Relaxed surfaces of Mn2Ir12Co12B (P3)

Miller indices refer to the conventional cell with roughly a = 9.5 Å, c = 4.2 Å. A slab's termination, or an adsorbate's site, needn't be the most stable one. Unless it was free, the lattice is the bulk crystal's, which may come from another functional.

A (0001) slab (3 B, 36 Co, 36 Ir and 6 Mn atoms, net moment 87.3 μB), relaxed in r2SCAN with the first 27 atoms held:
81
Lattice="9.6899 0 0 -4.8449 8.3917 0 0 0 24.957" pbc="T T F"
Ir 5.579 0.209 11.413
Ir 3.028 0.896 11.436
Ir 0.383 1.573 11.381
Ir 7.4 2.174 11.436
Mn 4.845 2.797 11.424
Ir 2.237 3.455 11.413
Ir -0.385 4.071 11.405
Ir 6.719 4.727 11.413
Ir 4.107 5.322 11.436
Ir 1.512 6.023 11.405
Ir -1.127 6.689 11.405
Ir -3.674 7.273 11.381
Ir 3.291 7.937 11.381
B 0 0 12.633
Co 5.936 1.679 13.535
Co 3.331 2.412 13.535
Co 0.761 3.02 13.504
Co -1.942 3.618 13.529
Co 5.268 4.301 13.535
Co 2.683 4.901 13.529
Mn 0 5.594 13.516
Co -2.61 6.222 13.504
Co 1.849 7.541 13.504
Co -0.741 8.265 13.529
Co 1.643 0.499 13.576
Co 8.437 1.173 13.576
Co 4.456 6.72 13.576
Ir 0.401 1.627 7.114
Mn 4.845 2.797 7.114
Ir -3.637 7.231 7.114
Ir 3.236 7.926 7.114
Ir 2.975 0.865 7.235
Ir 7.454 2.144 7.235
Ir 4.106 5.383 7.235
Ir 5.58 0.2 7.28
Ir 2.228 3.46 7.28
Ir -0.396 4.074 7.284
Ir 6.727 4.732 7.28
Ir 1.515 6.012 7.284
Ir -1.119 6.698 7.284
B 0 0 8.219
Co 1.597 0.483 9.316
Co 8.473 1.142 9.316
Co 5.963 1.731 9.296
Co 3.363 2.362 9.296
Co 0.769 3.011 9.276
Co -1.99 3.587 9.304
Co 5.209 4.298 9.296
Co 2.733 4.875 9.304
Mn 0 5.594 9.315
Co -2.622 6.22 9.276
Co 4.465 6.767 9.316
Co 1.853 7.552 9.276
Co -0.743 8.321 9.304
Ir 5.592 0.2 15.615
Ir 3.038 0.909 15.643
Ir 0.361 1.528 15.628
Ir 7.384 2.177 15.643
Mn 4.845 2.797 15.596
Ir 2.222 3.449 15.615
Ir -0.379 4.072 15.587
Ir 6.721 4.743 15.615
Ir 4.113 5.306 15.643
Ir 1.509 6.027 15.587
Ir -1.129 6.684 15.587
Ir -3.702 7.315 15.628
Ir 3.341 7.94 15.628
B 0 0 17.063
Co -1.853 3.658 17.648
Co 2.604 4.958 17.648
Co -0.75 8.168 17.648
Co 5.815 1.67 17.667
Co 3.384 2.521 17.667
Co 0.761 2.983 17.669
Co 5.337 4.201 17.667
Mn 0 5.594 17.73
Co -2.642 6.241 17.669
Co 1.881 7.559 17.669
Co 1.73 0.635 17.765
Co 8.275 1.18 17.765
Co 4.53 6.576 17.765

A (0001) slab (3 B, 36 Co, 36 Ir and 6 Mn atoms, net moment 87.2 μB), relaxed in r2SCAN with the first 27 atoms held:
81
Lattice="9.6899 0 0 -4.8449 8.3917 0 0 0 26.1125" pbc="T T F"
Co 5.936 1.679 11.412
Co 3.331 2.412 11.412
Co 0.761 3.02 11.381
Co -1.942 3.618 11.407
Co 5.268 4.301 11.412
Co 2.683 4.901 11.407
Mn 0 5.594 11.393
Co -2.61 6.222 11.381
Co 1.849 7.541 11.381
Co -0.741 8.265 11.407
Co 1.643 0.499 11.453
Co 8.437 1.173 11.453
Co 4.456 6.72 11.453
Ir 5.579 0.209 13.511
Ir 3.028 0.896 13.534
Ir 0.383 1.573 13.479
Ir 7.4 2.174 13.534
Mn 4.845 2.797 13.522
Ir 2.237 3.455 13.511
Ir -0.385 4.071 13.503
Ir 6.719 4.727 13.511
Ir 4.107 5.322 13.534
Ir 1.512 6.023 13.503
Ir -1.127 6.689 13.503
Ir -3.674 7.273 13.479
Ir 3.291 7.937 13.479
B 0 0 14.732
Co 0.868 2.976 7.189
Mn 0 5.594 7.174
Co -2.702 6.152 7.189
Co 1.833 7.656 7.189
Co 1.462 0.475 7.252
Co 8.548 1.029 7.252
Co 5.941 1.718 7.265
Co 3.362 2.387 7.265
Co -1.825 3.504 7.267
Co 5.231 4.286 7.265
Co 2.723 5.059 7.267
Co 4.525 6.888 7.252
Co -0.898 8.22 7.267
Ir 5.564 0.209 9.276
Ir 3 0.903 9.308
Ir 0.371 1.585 9.259
Ir 7.408 2.146 9.308
Mn 4.845 2.797 9.322
Ir 2.244 3.468 9.276
Ir -0.379 4.077 9.307
Ir 6.727 4.714 9.276
Ir 4.127 5.342 9.308
Ir 1.504 6.025 9.307
Ir -1.125 6.682 9.307
Ir -3.657 7.278 9.259
Ir 3.287 7.92 9.259
B 0 0 10.508
Co 0.774 3.01 15.6
Co -1.99 3.584 15.64
Co 2.736 4.876 15.64
Mn 0 5.594 15.601
Co -2.626 6.216 15.6
Co 1.851 7.558 15.6
Co -0.746 8.323 15.64
Co 1.637 0.503 15.709
Co 8.435 1.166 15.709
Co 5.963 1.697 15.652
Co 3.333 2.379 15.652
Co 5.239 4.315 15.652
Co 4.462 6.722 15.709
Ir -0.39 4.069 17.638
Ir 1.516 6.019 17.638
Ir -1.126 6.695 17.638
Ir 5.594 0.189 17.653
Ir 2.998 0.874 17.732
Ir 7.433 2.159 17.732
Ir 2.212 3.452 17.653
Ir 6.729 4.75 17.653
Ir 4.103 5.358 17.732
Ir 0.385 1.606 17.774
Mn 4.845 2.797 17.787
Ir -3.646 7.255 17.774
Ir 3.262 7.922 17.774
B 0 0 18.903

A (10-10) slab (2 B, 24 Co, 24 Ir and 4 Mn atoms, net moment 57.1 μB), relaxed in r2SCAN with the first 27 atoms held:
54
Lattice="4.221 0 0 0 9.6899 0 0 0 30.8358" pbc="T T F"
Co 3.147 4.084 11.413
Mn 1.067 0 11.636
Co 3.178 1.514 12.022
Ir 1.079 7.135 12.259
Co 3.178 8.599 12.754
Ir 1.024 4.462 12.86
Co 3.219 6.098 13.26
Ir 1.079 1.817 13.537
Co 3.219 3.202 13.935
Ir 1.056 8.956 14.224
B 2.277 4.845 14.433
Co 3.173 0.741 14.56
Ir 1.024 6.399 14.888
Co 3.147 7.841 15.284
Ir 1.024 3.674 15.552
Ir 1.048 1.127 16.136
Co 3.219 5.234 16.105
Co 3.147 2.61 16.603
Ir 1.048 8.178 16.802
Mn 3.159 0 17.231
Ir 1.079 5.583 17.503
Co 3.173 7.007 17.924
Ir 1.056 2.971 18.098
Co 3.178 4.422 18.524
Ir 1.048 0.385 18.754
Co 3.173 1.942 19.207
Ir 1.056 7.453 19.37
Ir 1.06 8.545 7.249
Co 3.17 0.202 7.755
Ir 1.057 6.036 7.83
Co 3.172 7.452 8.273
Ir 1.052 3.342 8.482
Mn 3.165 4.776 8.661
Ir 1.058 0.781 9.051
Co 3.166 2.146 9.531
Ir 1.065 7.828 9.721
Co 3.175 9.309 10.152
Ir 1.051 5.219 10.327
Co 3.179 6.819 10.864
Ir 1.053 2.606 10.969
Co 3.153 8.948 19.841
Mn 1.055 4.873 20.025
Co 3.168 6.366 20.308
Ir 1.066 2.242 20.661
Co 3.168 3.663 20.976
Ir 1.054 9.287 21.313
Co 3.217 1.043 21.692
Ir 1.072 6.679 21.917
Co 3.184 8.092 22.246
Ir 1.064 4.126 22.525
Co 3.188 5.504 22.557
B 2.189 9.594 23.063
Ir 1.075 1.541 23.207
Co 3.166 2.97 23.315

A (11-20) slab (3 B, 36 Co, 36 Ir and 6 Mn atoms, net moment 87.3 μB), relaxed in r2SCAN with the first 33 atoms held:
81
Lattice="4.221 0 0 0 16.7834 0 0 0 28.7287" pbc="T T F"
Ir 1.024 8.847 11.578
Co 3.178 14.372 11.618
Co 3.219 7.219 11.879
Ir 1.048 1.702 12.005
Co 3.173 0.127 12.391
Ir 1.079 11.462 12.394
Ir 1.048 4.321 12.747
Co 3.219 10.064 12.743
Mn 3.159 2.797 13.132
B 2.277 8.392 13.132
Mn 1.067 13.986 13.132
Ir 1.024 6.818 13.515
Co 3.178 12.482 13.555
Co 3.147 5.371 13.893
Ir 1.056 16.574 13.866
Co 3.178 15.105 14.223
Ir 1.024 9.51 14.303
Ir 1.048 2.369 14.644
Co 3.219 7.893 14.774
Co 3.147 0.851 14.981
Ir 1.056 12.056 15.006
Ir 1.056 4.937 15.369
Co 3.147 10.561 15.367
Ir 1.079 14.609 15.687
Co 3.173 3.491 15.815
Co 3.173 13.165 16.035
Ir 1.079 7.496 16.16
Ir 1.024 0.455 16.423
Co 3.178 5.98 16.463
Co 3.219 15.61 16.724
Ir 1.048 10.094 16.85
Ir 1.079 3.07 17.239
Co 3.173 8.519 17.236
Ir 1.05 10.097 7.291
Ir 1.134 3.025 7.655
Co 3.157 8.672 7.792
B 2.117 0.037 7.976
Ir 1.061 12.733 8.004
Co 3.236 1.654 8.085
Mn 3.167 11.315 8.12
Mn 1.045 5.597 8.25
Ir 1.117 15.234 8.636
Co 3.185 4.073 8.804
Ir 1.045 8.146 9.026
Co 3.179 13.84 9.137
Ir 1.044 1.078 9.441
Co 3.164 6.701 9.393
Ir 1.052 10.793 9.78
Co 3.211 16.333 9.765
Ir 1.057 3.645 10.199
Co 3.145 9.315 10.204
Co 3.152 2.111 10.529
Ir 1.067 13.34 10.555
Ir 1.077 6.22 10.856
Co 3.18 11.923 11.042
Co 3.175 4.792 11.203
Ir 1.066 15.905 11.283
Co 3.249 1.621 17.614
Ir 1.041 12.701 17.56
Mn 3.158 11.167 17.943
B 2.224 0.031 18.027
Mn 1.068 5.603 17.982
Co 3.178 4.12 18.237
Ir 1.018 15.219 18.373
Co 3.14 13.747 18.648
Ir 1.064 8.228 18.715
Co 3.176 6.807 18.996
Ir 1.075 1.149 19.337
Ir 1.054 10.769 19.537
Co 3.233 16.498 19.701
Ir 1.062 3.745 19.814
Co 3.17 2.379 19.991
Co 3.168 9.337 19.952
Ir 1.049 13.32 20.197
Co 3.165 11.935 20.413
Co 3.169 4.932 20.503
Ir 1.059 6.279 20.535
Ir 1.07 15.81 20.935
Co 3.17 14.47 21.039
Ir 1.059 8.781 21.247
Co 3.17 7.401 21.417

A (10-11) slab (3 B, 36 Co, 36 Ir and 6 Mn atoms, net moment 87.6 μB), relaxed in r2SCAN with the first 29 atoms held:
81
Lattice="9.6899 0 0 4.8449 9.3935 0 0 0 25.3797" pbc="T T F"
Mn 4.845 0.818 10.678
Ir 3.028 5.079 10.931
Co 7.528 0.204 11.002
Ir 5.579 4.455 11.219
Co 5.268 9.064 11.275
Ir 8.136 3.847 11.489
Co 7.748 8.451 11.578
Ir 10.861 3.255 11.787
Co 10.451 7.906 11.824
Ir 3.718 2.744 12.07
Co 13.021 7.376 12.125
Ir 6.357 2.148 12.37
B 9.69 4.817 12.403
Co 5.936 6.721 12.454
Ir 8.952 1.536 12.713
Co 8.437 6.288 12.718
Ir 1.874 0.994 12.96
Co 11.332 5.686 13.021
Ir 4.46 0.404 13.247
Co 4.104 5.106 13.261
Ir 11.927 9.252 13.531
Co 6.694 4.448 13.563
Mn 4.845 8.669 13.837
Co 9.3 3.747 13.997
Ir 7.4 8.117 14.127
Co 2.235 3.27 14.156
Ir 10.073 7.556 14.348
Mn 4.845 2.714 14.449
Ir 12.718 6.976 14.702
Ir 2.86 3.259 7.38
Co 12.476 7.461 7.432
Ir 5.542 2.612 7.63
B 10.074 3.345 7.676
Co 5.211 7.005 7.766
Ir 8.25 2.098 7.867
Co 10.794 5.44 8.047
Co 7.735 6.424 7.991
Ir 1.131 1.416 8.12
Ir 3.705 0.928 8.366
Co 3.558 5.375 8.4
Ir 6.372 0.314 8.62
Co 5.956 4.806 8.664
Ir 13.795 9.113 8.805
Co 8.564 4.3 8.897
Ir 6.737 8.493 9.132
Co 11.195 3.582 9.395
Ir 9.319 7.943 9.43
Co 4.078 3.169 9.56
Co 6.75 2.565 9.802
Ir 11.894 7.348 9.767
Mn 4.842 6.827 10.143
Co 9.349 1.893 10.16
Co 2.222 1.337 10.398
Ir 7.423 6.205 10.381
Ir 10.062 5.659 10.545
Co 7.562 2.155 14.755
Ir 5.607 6.318 14.91
Co 10.079 1.609 15.074
Co 2.916 1.019 15.301
Ir 8.209 5.741 15.258
Co 5.6 0.498 15.509
Ir 10.825 5.14 15.53
Ir 3.675 4.668 15.838
Co 13.073 9.344 15.834
Ir 6.392 4.047 16.196
Co 6.054 8.752 16.192
B 10.603 7.879 16.438
Co 8.411 8.123 16.398
Ir 8.97 3.484 16.473
Ir 1.898 2.87 16.671
Co 4.419 7.333 16.873
Ir 4.497 2.272 17.025
Ir 7.088 1.711 17.192
Co 6.705 6.475 17.16
Co 9.535 6.314 17.322
Co 11.937 6.538 17.251
Mn 9.726 1.159 17.621
Ir 2.674 0.592 17.742
Ir 10.112 9.253 17.866
Co 12.519 8.71 17.999
Mn 4.781 4.772 18.058
